Relaxed structures: GaAs0.375P0.625/GaAs0.8125Sb0.1875 on GaAs(110)

Each layer is strained to the substrate's lattice, and an alloy is one quasirandom cell.

A superlattice of the two layers (As38Ga64P20Sb6), relaxed in r2SCAN:
128
Lattice="7.9917 0 0 0 11.302 0 0 0 31.8025" pbc="T T T"
Ga 0.005 11.197 0.928
Ga 3.991 11.197 0.928
As 1.998 4.274 0.962
P 5.994 4.271 0.998
Ga 4.044 5.642 1.01
Ga 7.944 5.642 1.01
P 1.998 9.862 0.989
P 5.994 9.86 0.973
As 4.015 1.379 2.881
As 7.972 1.379 2.881
Ga 1.998 2.779 2.882
Ga 5.994 2.839 2.863
P 4.013 7.092 2.901
P 7.975 7.092 2.901
Ga 1.998 8.421 2.869
Ga 5.994 8.477 2.913
As 1.998 4.253 4.832
Ga 3.998 5.706 4.841
Ga 7.989 5.706 4.841
As 5.994 4.258 4.851
As 1.998 9.868 4.85
P 5.994 9.865 4.855
Ga 4.049 11.263 4.879
Ga 7.939 11.263 4.879
P 4.01 1.384 6.779
P 7.977 1.384 6.779
Ga 1.998 2.728 6.761
Ga 5.994 2.773 6.81
P 4.009 7.081 6.778
P 7.979 7.081 6.778
Ga 1.998 8.404 6.807
Ga 5.994 8.448 6.765
Ga 3.997 11.215 8.649
Ga 7.991 11.215 8.649
As 1.998 4.256 8.678
P 5.994 4.258 8.669
Ga 4.047 5.661 8.685
Ga 7.941 5.661 8.685
P 1.998 9.859 8.669
P 5.994 9.862 8.672
As 4.013 1.383 10.616
As 7.975 1.383 10.616
Ga 1.998 2.796 10.628
Ga 5.994 2.847 10.561
P 4.01 7.083 10.603
P 7.978 7.083 10.603
Ga 1.998 8.424 10.558
Ga 5.994 8.469 10.608
As 5.994 4.262 12.543
As 1.998 9.863 12.54
As 1.998 4.26 12.579
Ga 3.998 5.706 12.554
Ga 7.99 5.706 12.554
P 5.994 9.856 12.552
Ga 4.046 11.252 12.607
Ga 7.941 11.252 12.607
Ga 5.994 8.431 14.45
P 4.006 1.388 14.5
P 7.982 1.388 14.5
Ga 1.998 2.72 14.492
Ga 5.994 2.74 14.468
P 4.004 7.076 14.49
P 7.983 7.076 14.49
Ga 1.998 8.387 14.477
Ga 0.006 0.012 16.435
Ga 3.99 0.013 16.435
As 1.998 4.231 16.427
As 5.994 4.235 16.393
Ga 0.001 5.647 16.391
Ga 3.995 5.647 16.391
As 1.998 9.893 16.401
As 5.994 9.891 16.423
As 0.02 1.455 18.433
As 3.976 1.455 18.433
Ga 5.994 2.813 18.362
As 0.02 7.034 18.417
As 3.976 7.034 18.417
Ga 5.994 8.419 18.373
Ga 1.998 8.457 18.355
Ga 1.998 2.9 18.474
Ga 3.998 0.188 20.523
Ga 7.99 0.188 20.523
Sb 5.994 4.24 20.524
As 1.998 4.252 20.542
Ga 0.085 5.748 20.523
Ga 3.91 5.748 20.523
Sb 1.998 9.893 20.519
Sb 5.994 9.889 20.514
As 0.015 1.441 22.622
As 3.981 1.441 22.622
Ga 1.998 2.873 22.597
As 0.015 7.045 22.617
As 3.981 7.045 22.617
Ga 5.994 2.802 22.682
Ga 5.994 8.429 22.66
Ga 1.998 8.452 22.679
As 1.998 4.246 24.616
As 5.994 4.249 24.626
Ga 0.006 5.633 24.621
Ga 3.99 5.633 24.621
As 1.998 9.891 24.627
As 5.994 9.886 24.623
Ga 0.013 11.296 24.617
Ga 3.983 11.296 24.617
As 0.017 1.447 26.606
As 3.979 1.447 26.606
Ga 5.994 2.805 26.571
Ga 1.998 2.879 26.636
As 0.016 7.043 26.625
As 3.98 7.043 26.625
Ga 5.994 8.427 26.586
Ga 1.998 8.454 26.578
Ga 4.001 0.198 28.702
Ga 7.987 0.198 28.702
As 1.998 4.245 28.701
Sb 5.994 4.232 28.741
Ga 0.084 5.747 28.718
Ga 3.912 5.747 28.718
Sb 1.998 9.902 28.739
Sb 5.994 9.897 28.726
As 0.009 1.438 30.803
As 3.987 1.438 30.803
Ga 1.998 2.879 30.768
As 0.011 7.05 30.809
As 3.985 7.05 30.809
Ga 5.994 2.831 30.93
Ga 5.994 8.446 30.884
Ga 1.998 8.465 30.913
